Relaxed structures from a DFT study of the gas-phase reaction RuO4 + cyclo[NHSiH2NHSiH2] → RuO3(cyclo[NSiH2NHSiH2])(OH); second reactant: a molecular model of a silazane ring of two Si, surface modeled: silicon nitride

They can include metastable forms and fragments. Learned potentials proposed many of the starting structures.

A free molecule (6 H, 2 N, 4 O, 1 Ru and 2 Si atoms, singlet), relaxed in ωB97X-D3(BJ):
15
pbc="F F F"
Ru 1.04 -0.601 -1.518
N 0.151 -0.651 0.223
Si -1.583 -0.442 0.483
H -2.307 0.181 -0.648
H -2.256 -1.721 0.827
N -1.194 0.56 1.839
H -1.732 0.853 2.635
Si 0.512 0.416 1.583
H 1.26 1.642 1.224
H 1.247 -0.286 2.666
O 0.235 1.133 -1.325
H 0.466 1.611 -2.14
O 1.498 0.141 -2.974
O 2.502 -0.942 -0.826
O 0.16 -1.895 -2.049
